Relaxed surfaces of NaNb6Ge6Sb6 (P4/nmm)

Miller indices refer to the conventional cell with roughly a = 3.7 Å, c = 54.4 Å. A slab's termination, or an adsorbate's site, needn't be the most stable one. Unless it was free, the lattice is the bulk crystal's, which may come from another functional.

A (001) slab (12 Ge, 2 Na, 12 Nb and 12 Sb atoms), relaxed in r2SCAN+rVV10:
38
Lattice="3.7111 0 0 0 3.7111 0 0 0 66.4006" pbc="T T F"
Na 0.928 0.928 7.37
Sb 2.783 2.783 9.318
Nb 0.928 0.928 10.654
Ge 2.783 0.928 12.629
Ge 0.928 2.783 12.629
Nb 2.783 2.783 14.662
Sb 0.928 0.928 15.817
Sb 2.783 2.783 17.67
Nb 0.928 0.928 18.846
Ge 2.783 0.928 20.861
Ge 0.928 2.783 20.861
Nb 2.783 2.783 22.882
Sb 0.928 0.928 24.047
Sb 2.783 2.783 25.904
Nb 0.928 0.928 27.069
Ge 2.783 0.928 29.088
Ge 0.928 2.783 29.088
Nb 2.783 2.783 31.107
Sb 0.928 0.928 32.272
Sb 2.783 2.783 34.129
Nb 0.928 0.928 35.294
Ge 2.783 0.928 37.313
Ge 0.928 2.783 37.313
Nb 2.783 2.783 39.331
Sb 0.928 0.928 40.497
Sb 2.783 2.783 42.353
Nb 0.928 0.928 43.519
Ge 2.783 0.928 45.54
Ge 0.928 2.783 45.54
Nb 2.783 2.783 47.555
Sb 0.928 0.928 48.731
Sb 2.783 2.783 50.584
Nb 0.928 0.928 51.739
Ge 2.783 0.928 53.772
Ge 0.928 2.783 53.772
Nb 2.783 2.783 55.746
Sb 0.928 0.928 57.082
Na 2.783 2.783 59.03

A (117) slab (60 Ge, 10 Na, 60 Nb and 60 Sb atoms), relaxed in r2SCAN+rVV10 with the first 58 atoms held:
190
Lattice="5.2483 0 0 2.6241 57.1384 0 0 0 26.7462" pbc="T T F"
Nb 5.248 36.366 11.24
Sb 2.624 4.035 11.349
Ge 1.312 16.116 11.293
Ge 3.936 16.116 11.293
Nb 2.624 45.002 11.401
Sb 5.248 12.676 11.511
Nb 5.248 53.639 11.562
Nb 5.248 5.138 11.723
Na 2.624 21.469 11.725
Nb 2.624 13.768 11.882
Nb 5.248 31.56 12.38
Na 5.248 23.859 12.536
Nb 2.624 40.19 12.538
Nb 5.248 48.827 12.699
Sb 2.624 32.652 12.75
Nb 5.248 0.326 12.861
Sb 5.248 41.293 12.913
Nb 2.624 8.962 13.021
Ge 3.936 29.212 12.968
Ge 6.56 29.212 12.968
Ge 3.936 37.853 13.131
Ge 6.56 37.853 13.131
Sb 2.624 49.93 13.074
Sb 2.624 1.43 13.235
Nb 5.248 17.565 13.171
Sb 2.624 25.673 13.152
Sb 5.248 34.407 13.346
Ge 3.936 46.492 13.292
Ge 6.56 46.492 13.292
Sb 5.248 10.077 13.4
Sb 2.624 43.055 13.511
Ge 3.936 55.13 13.454
Ge 6.56 55.13 13.454
Ge 1.312 6.631 13.616
Ge 3.936 6.631 13.616
Sb 2.624 18.811 13.594
Nb 5.248 26.92 13.576
Nb 2.624 35.523 13.725
Sb 5.248 51.693 13.672
Sb 5.248 3.191 13.833
Ge 1.312 15.272 13.778
Ge 3.936 15.272 13.778
Nb 5.248 44.158 13.886
Sb 2.624 11.832 13.996
Nb 2.624 52.796 14.047
Nb 2.624 4.294 14.208
Na 5.248 20.625 14.21
Nb 5.248 12.924 14.367
Nb 2.624 30.716 14.865
Na 2.624 23.016 15.021
Nb 5.248 39.346 15.023
Sb 5.248 31.808 15.235
Nb 2.624 47.983 15.184
Nb 5.248 56.621 15.345
Sb 2.624 40.449 15.398
Nb 5.248 8.118 15.506
Ge 1.312 28.369 15.453
Ge 3.936 28.369 15.453
Na 5.248 25.767 7.326
Nb 5.248 33.181 7.63
Sb 2.624 34.212 7.605
Nb 2.624 41.788 7.795
Sb 5.248 42.814 7.765
Ge 3.935 30.921 7.95
Ge 6.562 30.921 7.95
Sb 2.624 51.444 7.923
Nb 5.248 50.42 7.957
Nb 5.248 1.923 8.121
Sb 2.624 2.946 8.089
Ge 3.948 39.523 8.069
Ge 6.548 39.523 8.069
Sb 5.248 11.576 8.248
Sb 2.624 19.975 8.186
Sb 2.624 27.514 8.163
Ge 3.925 48.154 8.23
Ge 6.572 48.154 8.23
Nb 2.624 10.55 8.279
Sb 5.248 36.18 8.297
Ge 3.948 56.796 8.393
Ge 6.549 56.796 8.393
Sb 2.624 44.806 8.46
Ge 1.3 8.289 8.555
Ge 3.948 8.289 8.555
Nb 5.248 19.058 8.614
Sb 5.248 53.446 8.622
Ge 1.326 16.823 8.737
Ge 3.922 16.823 8.737
Nb 5.248 28.635 8.744
Sb 5.248 4.949 8.785
Nb 2.624 37.159 8.809
Na 5.248 22.162 8.937
Sb 2.624 13.561 8.956
Nb 5.248 45.789 8.973
Nb 2.624 54.429 9.135
Nb 2.624 5.931 9.295
Nb 5.248 14.528 9.472
Na 2.624 24.735 9.859
Nb 2.624 32.418 9.947
Nb 5.248 41.029 10.098
Sb 5.248 33.547 10.3
Nb 2.624 49.664 10.258
Nb 2.624 1.171 10.423
Ge 3.935 30.107 10.479
Ge 6.561 30.107 10.479
Sb 2.624 42.17 10.464
Nb 5.248 9.805 10.586
Ge 3.929 38.707 10.6
Ge 6.567 38.707 10.6
Sb 5.248 50.806 10.625
Nb 2.624 18.367 10.73
Sb 5.248 26.507 10.671
Sb 5.248 2.311 10.788
Sb 2.624 35.234 10.846
Ge 3.943 47.342 10.76
Ge 6.553 47.342 10.76
Sb 2.624 10.942 10.947
Ge 3.93 55.982 10.922
Ge 6.567 55.982 10.922
Sb 5.248 43.861 11.005
Ge 1.318 7.482 11.084
Ge 3.93 7.482 11.084
Nb 2.624 27.752 11.073
Sb 5.248 19.706 11.245
Sb 2.624 52.498 11.165
Sb 5.248 24.779 15.501
Sb 5.248 49.124 15.581
Sb 5.248 0.623 15.741
Nb 2.624 16.732 15.673
Ge 3.93 37.002 15.662
Ge 6.566 37.002 15.662
Sb 2.624 33.542 15.799
Ge 3.942 45.64 15.824
Ge 6.554 45.64 15.824
Sb 2.624 9.25 15.9
Nb 2.624 26.117 16.016
Sb 5.248 42.173 15.958
Ge 3.929 54.281 15.986
Ge 6.567 54.281 15.986
Ge 1.319 5.777 16.147
Ge 3.929 5.777 16.147
Sb 5.248 17.977 16.075
Sb 2.624 50.817 16.121
Nb 5.248 34.679 16.161
Sb 2.624 2.314 16.282
Ge 1.313 14.377 16.268
Ge 3.935 14.377 16.268
Nb 2.624 43.313 16.323
Sb 5.248 10.937 16.446
Nb 5.248 51.959 16.488
Nb 5.248 3.455 16.648
Nb 2.624 12.066 16.799
Na 2.624 19.75 16.887
Nb 5.248 29.957 17.274
Nb 2.624 38.554 17.451
Nb 5.248 47.193 17.611
Na 5.248 22.322 17.809
Sb 2.624 30.923 17.79
Nb 2.624 55.833 17.774
Nb 2.624 7.325 17.937
Nb 5.248 15.849 18.002
Ge 1.326 27.661 18.009
Ge 3.922 27.661 18.009
Sb 5.248 39.535 17.961
Nb 5.248 25.427 18.132
Sb 2.624 48.177 18.124
Ge 3.948 36.195 18.191
Ge 6.548 36.195 18.191
Sb 5.248 56.816 18.286
Sb 5.248 8.304 18.449
Ge 3.924 44.827 18.353
Ge 6.572 44.827 18.353
Sb 5.248 32.908 18.498
Nb 2.624 33.934 18.467
Ge 3.948 53.468 18.516
Ge 6.549 53.468 18.516
Sb 2.624 16.97 18.583
Sb 2.624 24.509 18.56
Nb 5.248 42.562 18.625
Ge 1.3 4.961 18.678
Ge 3.948 4.961 18.678
Sb 2.624 41.538 18.657
Ge 1.313 13.563 18.796
Ge 3.935 13.563 18.796
Sb 5.248 50.179 18.823
Nb 2.624 51.202 18.789
Sb 5.248 1.671 18.982
Nb 2.624 2.697 18.951
Sb 2.624 10.272 19.142
Nb 5.248 11.303 19.117
Na 5.248 18.717 19.42

A (111) slab (48 Ge, 8 Na, 48 Nb and 48 Sb atoms), relaxed in r2SCAN+rVV10:
152
Lattice="5.2483 0 0 2.6241 54.1688 0 0 0 25.1819" pbc="T T F"
Na 5.248 28.351 6.914
Sb 2.624 30.389 7.239
Sb 5.248 36.571 7.541
Sb 2.624 38.564 7.603
Ge 1.314 3.863 7.735
Ge 3.935 3.863 7.735
Nb 2.624 35.529 7.837
Nb 5.248 31.346 7.905
Sb 5.248 44.749 7.94
Nb 5.248 39.569 8.011
Sb 2.624 46.756 8.051
Ge 1.311 11.977 8.189
Ge 3.937 11.977 8.189
Nb 2.624 43.712 8.225
Sb 5.248 52.938 8.418
Nb 5.248 47.749 8.453
Sb 5.248 0.78 8.637
Ge 1.312 20.084 8.597
Ge 3.936 20.084 8.597
Ge 3.929 33.42 8.705
Ge 6.568 33.42 8.705
Nb 2.624 51.887 8.683
Nb 2.624 1.824 8.907
Sb 2.624 6.826 8.991
Nb 5.248 5.748 9.131
Sb 5.248 8.899 9.104
Ge 3.936 41.592 9.059
Ge 6.561 41.592 9.059
Nb 2.624 9.955 9.361
Sb 2.624 14.926 9.406
Sb 5.248 17.033 9.529
Ge 3.934 49.764 9.514
Ge 6.562 49.764 9.514
Nb 5.248 13.865 9.568
Sb 2.624 23.01 9.735
Na 2.624 28.034 9.684
Nb 2.624 18.068 9.778
Na 5.248 25.152 9.77
Nb 5.248 21.911 10.014
Nb 2.624 31.311 10.087
Sb 5.248 29.887 10.179
Ge 1.313 3.713 10.336
Ge 3.936 3.713 10.336
Nb 5.248 35.362 10.258
Sb 2.624 36.575 10.317
Sb 5.248 38.304 10.397
Nb 2.624 39.495 10.439
Nb 5.248 43.533 10.65
Sb 2.624 44.724 10.729
Ge 1.312 11.839 10.792
Ge 3.936 11.839 10.792
Sb 5.248 46.458 10.824
Nb 2.624 47.651 10.879
Nb 5.248 51.694 11.127
Ge 1.317 19.952 11.203
Ge 3.931 19.952 11.203
Sb 2.624 52.876 11.197
Sb 2.624 0.465 11.353
Ge 3.934 33.274 11.387
Ge 6.563 33.274 11.387
Nb 5.248 1.63 11.463
Nb 2.624 5.652 11.71
Sb 5.248 6.815 11.717
Sb 2.624 8.602 11.813
Ge 3.937 41.45 11.765
Ge 6.56 41.45 11.765
Nb 5.248 9.758 11.937
Nb 2.624 13.788 12.145
Sb 5.248 14.944 12.15
Sb 2.624 16.734 12.224
Ge 3.937 49.598 12.216
Ge 6.56 49.598 12.216
Nb 5.248 17.895 12.358
Nb 2.624 21.952 12.48
Na 2.624 25.275 12.452
Sb 5.248 23.289 12.558
Sb 2.624 29.863 12.624
Na 5.248 27.877 12.73
Nb 5.248 31.2 12.702
Nb 2.624 35.257 12.824
Ge 1.313 3.554 12.966
Ge 3.936 3.554 12.966
Sb 5.248 36.418 12.958
Sb 2.624 38.208 13.032
Nb 5.248 39.364 13.037
Nb 2.624 43.394 13.245
Ge 1.313 11.702 13.417
Ge 3.936 11.702 13.417
Sb 5.248 44.55 13.369
Sb 2.624 46.337 13.465
Nb 5.248 47.5 13.472
Nb 2.624 51.522 13.719
Ge 1.31 19.877 13.795
Ge 3.938 19.877 13.795
Sb 5.248 52.687 13.829
Sb 5.248 0.276 13.985
Ge 3.941 33.2 13.979
Ge 6.555 33.2 13.979
Nb 2.624 1.458 14.055
Nb 5.248 5.501 14.303
Sb 2.624 6.694 14.358
Ge 3.936 41.313 14.39
Ge 6.561 41.313 14.39
Sb 5.248 8.428 14.453
Nb 2.624 9.619 14.532
Nb 5.248 13.657 14.743
Sb 2.624 14.848 14.784
Ge 3.937 49.439 14.846
Ge 6.56 49.439 14.846
Sb 5.248 16.577 14.865
Nb 2.624 17.79 14.924
Sb 2.624 23.265 15.003
Nb 5.248 21.841 15.095
Nb 2.624 31.241 15.168
Na 2.624 28 15.412
Sb 5.248 30.141 15.447
Nb 5.248 35.084 15.403
Na 5.248 25.117 15.498
Nb 2.624 39.287 15.614
Ge 1.31 3.388 15.667
Ge 3.938 3.388 15.667
Sb 2.624 36.119 15.653
Sb 5.248 38.226 15.776
Nb 5.248 43.196 15.821
Ge 1.312 11.56 16.123
Ge 3.936 11.56 16.123
Sb 2.624 44.253 16.078
Nb 2.624 47.404 16.051
Sb 5.248 46.326 16.191
Nb 5.248 51.328 16.274
Nb 5.248 1.265 16.499
Ge 1.305 19.732 16.477
Ge 3.944 19.732 16.477
Sb 2.624 52.372 16.545
Ge 3.936 33.068 16.585
Ge 6.56 33.068 16.585
Nb 2.624 5.403 16.729
Sb 2.624 0.213 16.764
Nb 5.248 9.44 16.957
Ge 3.935 41.175 16.993
Ge 6.561 41.175 16.993
Sb 5.248 6.396 17.131
Sb 2.624 8.402 17.242
Nb 2.624 13.583 17.171
Nb 5.248 17.623 17.345
Nb 2.624 21.805 17.277
Ge 3.938 49.289 17.447
Ge 6.559 49.289 17.447
Sb 5.248 14.588 17.579
Sb 2.624 16.581 17.641
Sb 5.248 22.763 17.943
Na 2.624 24.801 18.268
